Relaxed structures from a DFT study of interstitial H in amorphous In-Ga oxide (In:Ga = 3:1)

They can include metastable forms and reference structures, such as a clean host or a free molecule. Learned potentials proposed many of the starting structures, and made any amorphous part.

A periodic cell (Ga18HIn54O108, charge +1), relaxed in HSE06:
181
Lattice="13.3473 0 0 0 13.3473 0 0 0 13.3473" pbc="T T T"
In 5.759 9.81 0.036
O 10.475 0.595 0.145
O 3.632 4.881 0.315
In 7.949 7.006 0.282
O 7.422 0.606 0.42
Ga 5.513 5.147 0.523
H 10.941 1.319 0.592
O 4.394 0.637 0.801
O 1.888 1.596 0.833
In 3.753 2.7 0.797
In 10.431 9.92 0.825
O 5.802 3.362 0.885
In 0.246 10.984 0.95
In 1.84 5.837 1.121
O 9.433 6.028 1.266
O 13.317 6.865 1.332
In 2.975 9.081 1.257
O 6.844 10.989 1.326
O 11.541 3.867 1.429
In 0.092 2.526 1.523
O 6.303 6.457 1.54
In 2.619 13.088 1.574
O 8.963 8.662 1.746
O 9.488 11.71 1.712
In 7.428 2.314 1.811
O 4.97 9.205 2.026
O 3.258 11.125 2.003
O 3.018 7.158 2.247
O 11.925 10.073 2.239
O 1.207 9.467 2.305
Ga 10.341 13.251 2.343
O 11.783 1.245 2.359
O 0.987 4.407 2.416
O 0.79 12.287 2.529
Ga 9.575 7.176 2.737
O 9.099 1.201 2.752
In 12.425 5.334 2.803
O 3.599 2.995 2.917
In 8.05 10.307 2.905
O 8.412 3.824 2.978
In 12.928 8.289 2.968
In 5.101 11.218 3.022
In 5.546 7.515 3.149
In 10.333 2.817 3.207
O 11.293 7.048 3.239
O 0.898 1.923 3.437
O 6.327 1.605 3.534
O 3.89 13.266 3.457
Ga 4.517 1.654 3.697
In 1.863 10.87 3.79
O 11.325 12.46 3.774
In 13.12 0.299 3.864
O 6.863 11.774 3.889
Ga 7.604 5.13 3.995
O 6.829 8.958 3.969
O 5.82 5.609 4.138
O 8.428 6.789 4.088
Ga 11.413 10.666 4.052
In 1.961 3.494 4.208
O 11.778 3.888 4.155
In 2.412 7.108 4.22
O 0.393 6.642 4.273
O 9.659 10.05 4.264
O 12.803 9.632 4.68
O 3.828 10.905 4.761
In 7.072 0.215 4.91
O 4.266 7.742 4.947
O 2.022 9.096 5.112
O 1.445 12.508 5.143
O 2.777 5.24 5.155
O 3.867 1.739 5.5
O 10.081 2.2 5.554
In 3.558 12.893 5.599
O 8.017 4.613 5.706
In 7.524 8.176 5.709
O 12.454 0.822 5.829
Ga 3.917 9.395 5.834
Ga 9.269 10.982 5.804
O 8.775 12.733 5.783
In 4.733 5.732 5.939
In 11.966 3.112 6.103
O 0.685 3.605 6.097
Ga 8.569 2.982 6.186
In 0.295 5.772 6.237
Ga 0.513 9.219 6.179
O 11.002 11.265 6.304
O 5.551 12.856 6.269
O 7.166 1.804 6.425
In 10.581 0.192 6.525
O 11.633 5.372 6.562
O 5.686 9.553 6.557
O 6.31 6.912 6.868
O 8.245 9.936 6.876
In 0.391 12.718 6.915
In 5.039 2.283 7.097
O 8.952 7.156 7.197
O 0.397 7.693 7.16
O 0.333 10.62 7.339
O 5.497 4.304 7.393
In 6.39 11.321 7.415
Ga 10.694 6.564 7.52
In 7.662 5.445 7.618
O 3.345 9.414 7.647
O 2.75 12.441 7.715
O 3.847 6.49 7.818
O 8.667 3.538 7.989
O 0.896 1.039 8.118
O 11.218 8.301 8.125
O 0.923 5.262 8.196
In 5.143 8.282 8.212
In 11.768 10.624 8.184
O 11.996 12.747 8.22
O 9.643 0.843 8.32
O 11.9 2.743 8.258
In 1.155 3.217 8.279
O 3.193 2.365 8.432
In 7.717 1.544 8.592
In 8.939 8.857 8.61
Ga 3.258 10.9 8.747
Ga 2.571 0.618 8.768
O 5.702 1.408 8.837
Ga 2.3 6.282 8.791
O 7.517 12.482 8.802
O 10.342 5.593 9.117
O 5.045 11.26 9.09
In 13.051 7.978 9.213
O 6.95 8.817 9.207
In 4.978 5.208 9.308
In 10.322 3.499 9.406
O 10.006 10.657 9.363
In 12.522 1.016 9.453
O 7.066 5.77 9.628
In 9.518 12.631 9.71
O 1.64 7.647 9.775
O 2.994 4.977 9.94
O 12.62 9.921 10.121
O 4.663 7.517 10.213
O 0.474 2.626 10.297
O 2.426 10.389 10.295
O 8.565 2.634 10.429
In 6.142 12.468 10.381
O 3.041 0.386 10.483
In 4.437 2.083 10.485
O 9.503 8.106 10.479
O 5.552 3.79 10.688
Ga 10.421 6.522 10.715
O 10.914 0.546 10.829
In 6.706 7.53 10.814
O 12.243 6.928 10.885
O 0.171 13.106 10.923
In 2.907 8.427 11.2
In 10.757 9.659 11.197
In 7.495 4.269 11.323
O 5.796 0.865 11.44
In 0.782 11.117 11.358
O 8.326 12.954 11.379
O 11.169 3.738 11.461
Ga 12.897 3.254 11.78
In 2.422 4.675 11.839
O 9.234 5.706 11.88
O 3.085 2.652 12.032
In 1.674 0.916 12.076
In 8.925 1.429 12.159
Ga 12.009 0.013 12.272
O 6.541 5.779 12.413
O 5.984 11.716 12.364
O 1.892 6.786 12.48
O 7.133 8.533 12.532
O 9.444 10.585 12.483
In 13.231 7.642 12.677
O 12.927 1.632 12.813
O 0.647 4.266 12.848
O 3.937 9.095 12.804
O 0.968 9.505 12.788
O 12.204 11.608 12.843
O 11.408 8.614 12.892
Ga 5.737 0.141 13.098
O 1.644 12.312 13.096
O 8.531 3.184 13.205
In 10.172 4.487 13.339
In 8.175 11.959 13.318

A periodic cell (Ga18HIn54O108, charge +1), relaxed in r2SCAN:
181
Lattice="13.3473 0 0 0 13.3473 0 0 0 13.3473" pbc="T T T"
In 10.124 4.422 0.015
In 8.541 12.151 0.128
O 10.274 0.234 0.345
H 6.7 3.407 0.251
O 3.659 4.853 0.289
In 7.998 7.086 0.269
Ga 5.455 5.357 0.444
O 7.342 0.634 0.613
O 1.886 1.618 0.828
In 3.734 2.724 0.804
O 4.412 0.716 0.877
O 5.932 3.516 0.872
In 10.435 9.79 0.878
In 0.318 10.957 0.887
In 1.882 5.829 1.141
In 3.08 9.099 1.235
O 6.956 11.145 1.215
O 9.402 5.979 1.286
O 0.011 6.846 1.333
In 0.097 2.524 1.536
O 11.525 3.864 1.457
O 6.317 6.539 1.514
In 2.615 13.131 1.634
O 8.931 8.595 1.757
O 9.582 11.555 1.913
O 5.079 9.301 2.009
O 3.283 11.157 1.979
In 7.525 2.133 2.1
O 3.132 7.147 2.227
O 12.005 10.062 2.193
O 1.278 9.436 2.253
Ga 10.476 13.265 2.251
O 11.897 1.291 2.435
O 1.034 4.385 2.436
O 0.802 12.267 2.502
In 12.454 5.332 2.808
Ga 9.579 7.12 2.759
O 9.19 1.105 2.919
O 3.707 3.042 2.908
In 8.063 10.338 2.897
O 8.472 3.774 3.009
In 12.981 8.285 2.957
In 5.11 11.283 3.022
In 5.576 7.559 3.146
O 11.311 7.059 3.229
In 10.442 2.766 3.265
O 1.088 1.835 3.414
O 3.915 13.274 3.503
O 6.327 1.618 3.71
Ga 4.507 1.663 3.761
In 1.865 10.846 3.778
O 11.406 12.466 3.752
In 13.192 0.296 3.905
O 6.883 11.812 3.883
Ga 7.598 5.096 3.978
O 6.885 8.975 3.977
Ga 11.448 10.673 4.005
O 5.819 5.584 4.084
O 8.438 6.745 4.112
In 2.001 3.47 4.238
O 11.896 3.867 4.192
O 0.427 6.634 4.249
In 2.46 7.091 4.202
O 9.714 9.992 4.281
O 12.879 9.667 4.643
O 3.849 10.915 4.759
O 4.322 7.733 4.93
In 7.092 0.166 5.037
O 2.062 9.067 5.073
O 1.48 12.493 5.136
O 2.814 5.232 5.157
O 3.841 1.757 5.555
O 10.129 2.181 5.578
O 7.958 4.557 5.689
In 7.569 8.172 5.72
In 3.57 12.878 5.673
Ga 3.967 9.388 5.798
Ga 9.341 10.947 5.812
O 12.511 0.847 5.853
In 4.778 5.686 5.93
O 8.793 12.686 5.908
O 0.763 3.596 6.103
Ga 8.604 2.961 6.178
In 12.037 3.072 6.163
In 0.329 5.744 6.221
Ga 0.562 9.205 6.161
O 11.073 11.266 6.295
O 5.555 12.843 6.382
O 7.197 1.783 6.485
O 5.732 9.549 6.533
In 10.652 0.163 6.574
O 11.657 5.338 6.568
O 6.331 6.887 6.855
O 8.3 9.928 6.901
In 0.496 12.718 6.951
O 0.447 7.667 7.135
In 5.005 2.229 7.205
O 8.989 7.134 7.191
O 0.404 10.578 7.347
O 5.504 4.269 7.447
Ga 10.727 6.53 7.538
In 6.488 11.269 7.504
In 7.697 5.421 7.604
O 3.328 9.345 7.58
O 3.849 6.476 7.791
O 2.694 12.413 7.779
O 8.75 3.546 7.961
O 0.99 1.113 8.069
O 11.25 8.279 8.121
O 0.905 5.248 8.215
In 5.161 8.284 8.181
In 11.824 10.635 8.185
O 12.112 12.739 8.205
O 11.968 2.717 8.313
In 1.285 3.211 8.316
O 9.73 0.808 8.399
In 7.789 1.488 8.577
O 3.238 2.274 8.63
In 9.008 8.842 8.629
Ga 3.235 10.823 8.681
Ga 2.301 6.272 8.767
O 5.785 1.398 8.941
O 5.024 11.142 9.041
O 7.458 12.532 8.951
Ga 2.467 0.457 9.076
O 10.36 5.582 9.149
In 13.093 7.973 9.19
O 6.985 8.865 9.161
In 4.983 5.288 9.328
In 10.367 3.461 9.419
O 10.049 10.663 9.365
In 12.657 0.974 9.485
O 7.11 5.866 9.594
O 1.672 7.624 9.787
In 9.507 12.614 9.834
O 2.978 4.931 9.912
O 12.695 9.926 10.104
O 4.685 7.497 10.176
O 2.485 10.341 10.274
In 5.724 12.671 10.291
O 0.552 2.636 10.379
O 8.529 2.696 10.379
O 0.976 13.15 10.393
O 3.647 0.222 10.489
In 4.537 2.188 10.519
O 9.565 8.133 10.518
Ga 10.479 6.542 10.731
O 11.161 0.303 10.806
O 5.576 3.928 10.775
In 6.713 7.649 10.817
O 12.307 6.899 10.872
In 7.577 4.47 11.196
In 2.919 8.44 11.22
In 10.855 9.708 11.211
In 0.862 11.176 11.294
O 11.149 3.692 11.504
O 8.378 12.956 11.517
O 6.051 1.12 11.646
Ga 12.859 3.162 11.828
In 2.317 4.616 11.794
O 9.277 5.742 11.9
O 3.094 2.609 12.024
In 1.709 0.896 12.116
In 8.192 1.532 12.114
O 5.637 11.822 12.261
O 6.543 5.92 12.373
O 1.908 6.696 12.47
O 7.231 8.655 12.511
O 9.596 10.628 12.535
Ga 11.692 0.043 12.551
O 12.434 11.664 12.634
In 13.29 7.62 12.66
O 1.094 9.467 12.723
O 12.922 1.487 12.778
O 4.088 8.946 12.801
O 0.621 4.149 12.933
O 11.47 8.579 12.895
O 8.301 3.321 13.148
O 1.739 12.32 13.076
Ga 5.709 0.08 13.168
In 5.83 9.965 13.307

A periodic cell (Ga18HIn54O108, charge +1), relaxed in HSE06:
181
Lattice="13.3473 0 0 0 13.3473 0 0 0 13.3473" pbc="T T T"
In 8.584 12.162 0.13
H 6.736 3.422 0.292
O 3.65 4.833 0.304
In 7.961 7.083 0.275
O 10.322 0.207 0.357
Ga 5.451 5.34 0.444
O 7.347 0.647 0.616
In 3.733 2.714 0.826
O 4.418 0.716 0.883
O 1.889 1.614 0.857
O 5.94 3.519 0.879
In 10.43 9.772 0.859
In 0.338 10.96 0.886
In 1.872 5.845 1.131
O 7.02 11.114 1.166
O 9.363 5.974 1.268
O 0.012 6.853 1.321
In 3.102 9.098 1.267
O 11.507 3.877 1.443
In 0.097 2.523 1.541
O 6.273 6.561 1.499
In 2.636 13.117 1.634
O 8.937 8.591 1.749
O 9.607 11.542 1.913
O 5.096 9.307 2.029
O 3.293 11.148 2.003
In 7.518 2.082 2.15
O 3.097 7.154 2.23
O 12.013 10.039 2.153
Ga 10.507 13.262 2.246
O 1.285 9.447 2.254
O 11.915 1.306 2.44
O 1.019 4.397 2.413
O 0.824 12.268 2.502
Ga 9.577 7.109 2.74
In 12.444 5.328 2.796
O 9.225 1.111 2.895
O 3.701 3.013 2.932
In 12.992 8.276 2.943
In 8.069 10.346 2.883
O 8.45 3.746 3.013
In 5.091 11.264 3.063
In 10.443 2.772 3.246
O 11.317 7.054 3.18
In 5.607 7.567 3.163
O 1.059 1.874 3.435
O 3.898 13.26 3.52
O 6.316 1.571 3.736
O 11.452 12.453 3.716
Ga 4.495 1.638 3.792
In 1.865 10.851 3.783
O 6.873 11.825 3.828
In 13.207 0.303 3.904
Ga 11.443 10.66 3.928
Ga 7.609 5.088 3.99
O 6.923 8.968 3.985
O 5.839 5.608 4.094
O 8.457 6.728 4.106
In 1.979 3.509 4.213
O 11.857 3.889 4.187
In 2.455 7.095 4.205
O 0.429 6.627 4.253
O 9.719 10.019 4.273
O 12.843 9.648 4.623
O 3.835 10.9 4.777
O 4.312 7.74 4.919
In 7.066 0.125 5.074
O 2.84 5.233 5.127
O 2.04 9.068 5.072
O 1.485 12.49 5.144
O 3.885 1.695 5.598
O 10.125 2.184 5.59
O 7.947 4.539 5.698
In 7.572 8.172 5.734
In 3.575 12.855 5.699
O 12.499 0.839 5.84
Ga 3.957 9.377 5.813
Ga 9.353 10.953 5.812
In 4.781 5.697 5.924
O 8.805 12.691 5.862
In 12.025 3.075 6.149
O 0.741 3.617 6.086
Ga 0.525 9.206 6.144
Ga 8.595 2.947 6.192
In 0.308 5.757 6.233
O 11.05 11.301 6.345
O 5.565 12.752 6.386
O 7.192 1.766 6.5
O 5.728 9.528 6.548
In 10.646 0.169 6.582
O 11.656 5.346 6.584
O 6.337 6.88 6.847
O 8.305 9.927 6.895
In 0.489 12.727 6.942
O 0.419 7.678 7.134
In 5.004 2.253 7.228
O 8.986 7.134 7.197
O 0.375 10.586 7.32
O 5.48 4.279 7.431
Ga 10.727 6.539 7.548
In 6.484 11.228 7.549
In 7.701 5.426 7.598
O 3.333 9.34 7.588
O 3.865 6.476 7.808
O 2.691 12.407 7.789
O 8.737 3.552 7.966
O 0.997 1.117 8.06
O 11.245 8.28 8.131
O 0.969 5.239 8.185
In 5.161 8.272 8.186
In 11.823 10.673 8.203
O 12.14 12.759 8.211
O 11.911 2.693 8.291
In 1.292 3.207 8.294
O 9.69 0.755 8.392
In 7.782 1.482 8.585
O 3.231 2.287 8.645
In 9.016 8.85 8.626
Ga 3.228 10.816 8.688
Ga 2.319 6.284 8.792
O 5.788 1.419 8.938
O 7.428 12.509 8.993
Ga 2.464 0.461 9.081
O 5.014 11.112 9.062
O 10.364 5.584 9.151
In 13.097 8.005 9.19
O 6.995 8.844 9.151
In 4.986 5.271 9.319
In 10.358 3.476 9.418
O 10.047 10.673 9.37
In 12.663 0.992 9.479
O 7.089 5.863 9.585
O 1.669 7.638 9.792
In 9.498 12.61 9.857
O 3.002 4.971 9.954
O 12.688 9.945 10.097
O 4.679 7.531 10.183
O 0.512 2.667 10.332
O 2.466 10.342 10.275
In 5.695 12.649 10.302
O 8.523 2.698 10.368
O 1.002 13.183 10.414
O 3.679 0.213 10.454
In 4.537 2.175 10.527
O 9.575 8.138 10.503
Ga 10.485 6.55 10.725
O 11.183 0.292 10.793
O 5.584 3.909 10.75
In 6.697 7.645 10.807
O 12.309 6.927 10.863
In 7.573 4.476 11.189
In 2.916 8.455 11.231
In 10.856 9.694 11.197
In 0.869 11.194 11.301
O 11.147 3.697 11.5
O 8.413 12.988 11.547
O 6.042 1.103 11.648
Ga 12.86 3.177 11.808
In 2.334 4.61 11.81
O 9.278 5.742 11.88
O 3.088 2.588 12.031
In 8.139 1.554 12.099
In 1.697 0.899 12.154
O 5.63 11.825 12.271
O 6.533 5.911 12.371
Ga 11.712 0.049 12.536
O 1.907 6.7 12.476
O 7.205 8.635 12.502
O 9.642 10.65 12.523
O 12.493 11.697 12.636
In 13.292 7.634 12.654
O 1.073 9.481 12.712
O 12.938 1.502 12.763
O 4.065 8.992 12.818
O 0.631 4.149 12.907
O 11.471 8.58 12.878
O 8.282 3.346 13.1
O 1.774 12.329 13.088
Ga 5.717 0.075 13.179
In 10.105 4.426 13.345
In 5.834 9.97 13.304

A periodic cell (Ga18HIn54O108, charge +1), relaxed in r2SCAN:
181
Lattice="13.3473 0 0 0 13.3473 0 0 0 13.3473" pbc="T T T"
In 8.53 12.172 0.141
O 3.621 4.879 0.255
In 7.971 7.052 0.295
O 10.365 0.165 0.37
Ga 5.49 5.22 0.45
O 7.315 0.633 0.605
O 1.88 1.625 0.838
In 3.739 2.73 0.817
O 5.762 3.436 0.844
O 4.37 0.676 0.852
In 10.418 9.781 0.89
In 0.313 10.955 0.878
In 1.902 5.848 1.136
In 3.072 9.107 1.227
O 6.955 11.14 1.223
O 9.42 5.971 1.287
O 0.021 6.856 1.333
H 9.419 1.303 1.459
In 0.106 2.538 1.541
O 11.552 3.866 1.468
O 6.318 6.454 1.533
In 2.606 13.132 1.638
O 8.917 8.587 1.763
In 7.298 2.456 1.865
O 9.573 11.564 1.94
O 5.076 9.297 1.993
O 3.268 11.154 1.994
O 3.138 7.166 2.243
O 1.267 9.445 2.248
O 11.984 10.08 2.209
Ga 10.64 13.146 2.239
O 9.235 1.243 2.425
O 1.049 4.403 2.435
O 11.893 1.287 2.479
O 0.786 12.273 2.501
In 12.484 5.354 2.808
Ga 9.582 7.114 2.76
O 3.676 3.033 2.947
In 8.04 10.315 2.898
In 12.976 8.298 2.95
In 5.102 11.28 3.02
O 8.45 3.78 3.064
In 5.542 7.533 3.116
In 10.435 2.852 3.229
O 11.315 7.068 3.222
O 1.071 1.859 3.42
O 3.933 13.277 3.509
O 6.368 1.625 3.607
Ga 4.542 1.67 3.752
In 1.858 10.848 3.776
O 11.428 12.446 3.794
In 13.218 0.308 3.932
O 6.871 11.788 3.905
Ga 7.597 5.129 4.011
O 6.852 8.953 3.966
O 5.814 5.588 4.11
O 8.454 6.762 4.129
Ga 11.429 10.644 4.06
In 2.005 3.481 4.245
O 11.901 3.9 4.193
In 2.45 7.094 4.211
O 0.418 6.645 4.254
O 9.685 9.984 4.289
O 12.869 9.65 4.657
O 3.837 10.918 4.762
O 4.313 7.735 4.929
In 7.028 0.18 5.015
O 2.051 9.073 5.071
O 1.467 12.501 5.135
O 2.797 5.244 5.181
O 10.08 2.179 5.456
O 3.869 1.746 5.552
O 7.965 4.586 5.718
In 7.538 8.182 5.723
In 3.566 12.884 5.67
Ga 3.958 9.387 5.795
Ga 9.293 10.976 5.794
O 8.803 12.736 5.8
O 12.488 0.862 5.855
In 4.766 5.7 5.945
Ga 8.582 2.962 6.145
In 12.012 3.073 6.144
O 0.746 3.593 6.103
In 0.313 5.742 6.22
Ga 0.561 9.197 6.171
O 11.037 11.256 6.283
O 5.548 12.829 6.388
O 7.168 1.793 6.457
O 5.718 9.542 6.536
In 10.641 0.162 6.563
O 11.637 5.347 6.567
O 6.321 6.892 6.876
O 8.272 9.964 6.906
In 0.49 12.708 6.957
O 0.432 7.663 7.141
In 4.987 2.252 7.214
O 8.969 7.16 7.192
O 0.383 10.576 7.347
O 5.495 4.282 7.457
Ga 10.707 6.548 7.525
In 6.468 11.262 7.515
In 7.695 5.426 7.627
O 3.309 9.343 7.573
O 3.832 6.486 7.798
O 2.676 12.41 7.772
O 8.743 3.513 7.946
O 0.977 1.114 8.05
O 11.233 8.293 8.118
O 0.888 5.249 8.212
In 5.144 8.289 8.191
In 11.798 10.631 8.18
O 12.094 12.736 8.186
O 11.906 2.702 8.275
In 1.286 3.217 8.302
O 9.694 0.788 8.372
In 7.769 1.502 8.561
O 3.223 2.272 8.625
In 8.988 8.858 8.632
Ga 3.211 10.818 8.675
Ga 2.281 6.275 8.766
O 5.772 1.411 8.938
O 5 11.129 9.039
O 7.433 12.533 8.963
Ga 2.445 0.456 9.072
O 10.319 5.596 9.134
In 13.074 7.975 9.194
O 6.969 8.878 9.172
In 4.967 5.3 9.336
In 10.348 3.479 9.42
O 10.03 10.672 9.371
In 12.643 0.985 9.457
O 7.101 5.868 9.607
O 1.656 7.632 9.781
In 9.482 12.624 9.84
O 2.96 4.933 9.908
O 12.673 9.928 10.099
O 4.679 7.497 10.184
O 0.519 2.645 10.327
O 2.467 10.336 10.268
In 5.689 12.661 10.289
O 8.496 2.735 10.397
O 0.961 13.157 10.388
O 3.63 0.212 10.475
In 4.511 2.188 10.521
O 9.545 8.141 10.523
Ga 10.451 6.545 10.724
O 11.159 0.308 10.778
O 5.555 3.926 10.767
In 6.71 7.65 10.826
O 12.278 6.903 10.87
In 7.542 4.476 11.227
In 2.903 8.433 11.224
In 10.837 9.717 11.22
In 0.85 11.174 11.283
O 11.164 3.707 11.478
O 8.411 13 11.543
O 6.005 1.089 11.628
Ga 12.872 3.168 11.8
In 2.328 4.627 11.803
O 9.266 5.723 11.899
O 3.06 2.599 12.009
In 1.717 0.887 12.123
In 8.076 1.572 12.109
O 5.647 11.804 12.254
O 6.536 5.912 12.382
Ga 11.724 0.04 12.502
O 1.889 6.722 12.458
O 7.229 8.634 12.531
O 9.581 10.635 12.556
O 12.435 11.654 12.607
In 13.278 7.622 12.656
O 1.079 9.473 12.723
O 12.93 1.492 12.757
O 4.072 8.973 12.792
O 0.608 4.159 12.916
O 11.463 8.588 12.901
O 1.727 12.316 13.079
Ga 5.694 0.057 13.177
O 8.442 3.222 13.305
In 10.165 4.422 13.344
In 5.833 9.958 13.305

A periodic cell (Ga18HIn54O108, charge +1), relaxed in HSE06:
181
Lattice="13.3473 0 0 0 13.3473 0 0 0 13.3473" pbc="T T T"
O 8.499 3.136 0.052
In 8.56 12.172 0.141
O 3.613 4.859 0.264
In 7.937 7.036 0.297
O 10.392 0.155 0.376
Ga 5.487 5.198 0.455
O 7.309 0.612 0.615
O 4.362 0.672 0.839
In 3.738 2.718 0.838
O 1.876 1.625 0.869
O 5.759 3.424 0.874
In 10.412 9.764 0.864
In 0.334 10.96 0.874
In 1.893 5.858 1.121
O 7.022 11.087 1.173
O 9.389 5.964 1.266
O 0.026 6.862 1.32
In 3.092 9.103 1.263
H 9.428 1.318 1.467
O 11.551 3.872 1.464
O 6.271 6.477 1.512
In 0.097 2.535 1.557
In 2.625 13.118 1.636
O 8.928 8.579 1.754
In 7.305 2.437 1.881
O 9.601 11.55 1.933
O 5.089 9.301 2.015
O 3.279 11.146 2.018
O 3.101 7.17 2.244
O 1.271 9.458 2.246
O 11.992 10.052 2.164
Ga 10.652 13.149 2.235
O 9.256 1.235 2.429
O 1.039 4.414 2.416
O 11.896 1.294 2.489
O 0.806 12.274 2.501
Ga 9.585 7.102 2.739
In 12.48 5.346 2.802
In 12.989 8.285 2.934
In 8.049 10.318 2.884
O 3.664 3.003 2.966
O 8.446 3.76 3.088
In 5.575 7.541 3.134
In 5.086 11.262 3.06
In 10.431 2.851 3.234
O 11.325 7.059 3.173
O 1.026 1.899 3.447
O 3.923 13.267 3.519
O 6.364 1.601 3.611
Ga 4.542 1.652 3.772
In 1.86 10.855 3.78
O 6.867 11.801 3.846
O 11.467 12.426 3.762
In 13.227 0.309 3.933
Ga 7.623 5.125 4.035
O 6.888 8.947 3.973
Ga 11.424 10.625 3.963
O 5.847 5.614 4.123
O 8.478 6.754 4.124
In 1.988 3.514 4.222
O 11.868 3.918 4.197
In 2.442 7.096 4.212
O 0.419 6.635 4.26
O 9.691 10.012 4.283
O 12.824 9.625 4.636
O 3.823 10.908 4.778
O 4.3 7.745 4.915
In 7.028 0.161 5.014
O 2.827 5.244 5.145
O 2.025 9.076 5.067
O 1.474 12.503 5.14
O 10.085 2.189 5.482
O 3.913 1.698 5.582
O 7.981 4.579 5.737
In 7.538 8.191 5.737
In 3.577 12.87 5.685
O 12.478 0.851 5.847
Ga 3.946 9.379 5.807
Ga 9.307 10.987 5.795
O 8.816 12.746 5.754
In 4.766 5.718 5.933
In 12.011 3.07 6.138
O 0.731 3.616 6.092
Ga 8.583 2.952 6.173
In 0.281 5.756 6.232
Ga 0.519 9.2 6.151
O 11.007 11.3 6.35
O 5.57 12.765 6.364
O 7.172 1.779 6.461
O 5.711 9.532 6.546
In 10.637 0.165 6.579
O 11.629 5.354 6.589
O 6.32 6.895 6.865
O 8.273 9.969 6.898
In 0.49 12.72 6.951
O 0.402 7.676 7.14
In 4.993 2.276 7.224
O 8.961 7.164 7.203
O 0.352 10.586 7.316
O 5.472 4.298 7.431
Ga 10.699 6.556 7.541
In 6.464 11.243 7.535
In 7.689 5.438 7.616
O 3.313 9.343 7.579
O 3.838 6.493 7.808
O 2.676 12.409 7.777
O 0.988 1.123 8.046
O 8.711 3.509 7.976
O 11.222 8.292 8.133
O 0.94 5.246 8.182
In 5.143 8.289 8.194
In 11.798 10.672 8.201
O 12.129 12.758 8.2
O 11.845 2.676 8.259
In 1.304 3.22 8.285
O 9.659 0.74 8.374
In 7.763 1.485 8.563
O 3.223 2.288 8.633
In 8.991 8.867 8.631
Ga 3.209 10.818 8.679
Ga 2.286 6.297 8.783
O 5.782 1.443 8.927
O 4.997 11.108 9.046
O 7.408 12.517 8.995
Ga 2.451 0.464 9.074
O 10.31 5.59 9.139
In 13.069 8.004 9.193
O 6.975 8.862 9.164
In 4.951 5.289 9.311
In 10.34 3.487 9.429
O 10.025 10.678 9.381
In 12.654 1.005 9.456
O 7.064 5.884 9.583
O 1.645 7.652 9.784
O 2.969 4.974 9.936
In 9.476 12.619 9.866
O 12.663 9.946 10.093
O 4.666 7.53 10.187
O 0.482 2.681 10.284
O 2.452 10.345 10.268
In 5.677 12.633 10.301
O 3.675 0.201 10.431
O 8.495 2.75 10.43
O 0.994 13.194 10.411
In 4.521 2.17 10.528
O 9.547 8.134 10.512
O 5.552 3.917 10.725
Ga 10.451 6.54 10.726
O 11.18 0.3 10.768
In 6.682 7.654 10.814
O 12.274 6.925 10.862
In 7.529 4.497 11.16
In 2.89 8.452 11.237
In 10.834 9.694 11.204
In 0.856 11.196 11.288
O 11.164 3.71 11.48
O 6.012 1.079 11.63
O 8.44 13.027 11.566
Ga 12.876 3.186 11.785
In 2.347 4.62 11.812
O 9.26 5.689 11.879
O 3.058 2.576 12.009
In 8.059 1.583 12.129
In 1.701 0.895 12.164
O 5.641 11.799 12.262
O 6.543 5.869 12.385
Ga 11.734 0.051 12.494
O 1.89 6.731 12.461
O 7.193 8.6 12.526
O 9.62 10.652 12.539
In 13.28 7.632 12.649
O 12.488 11.692 12.614
O 12.941 1.51 12.745
O 1.055 9.487 12.704
O 4.047 9.011 12.811
O 0.624 4.168 12.885
O 11.463 8.585 12.883
O 1.757 12.325 13.09
Ga 5.699 0.051 13.179
In 10.147 4.403 13.343
In 5.831 9.955 13.305
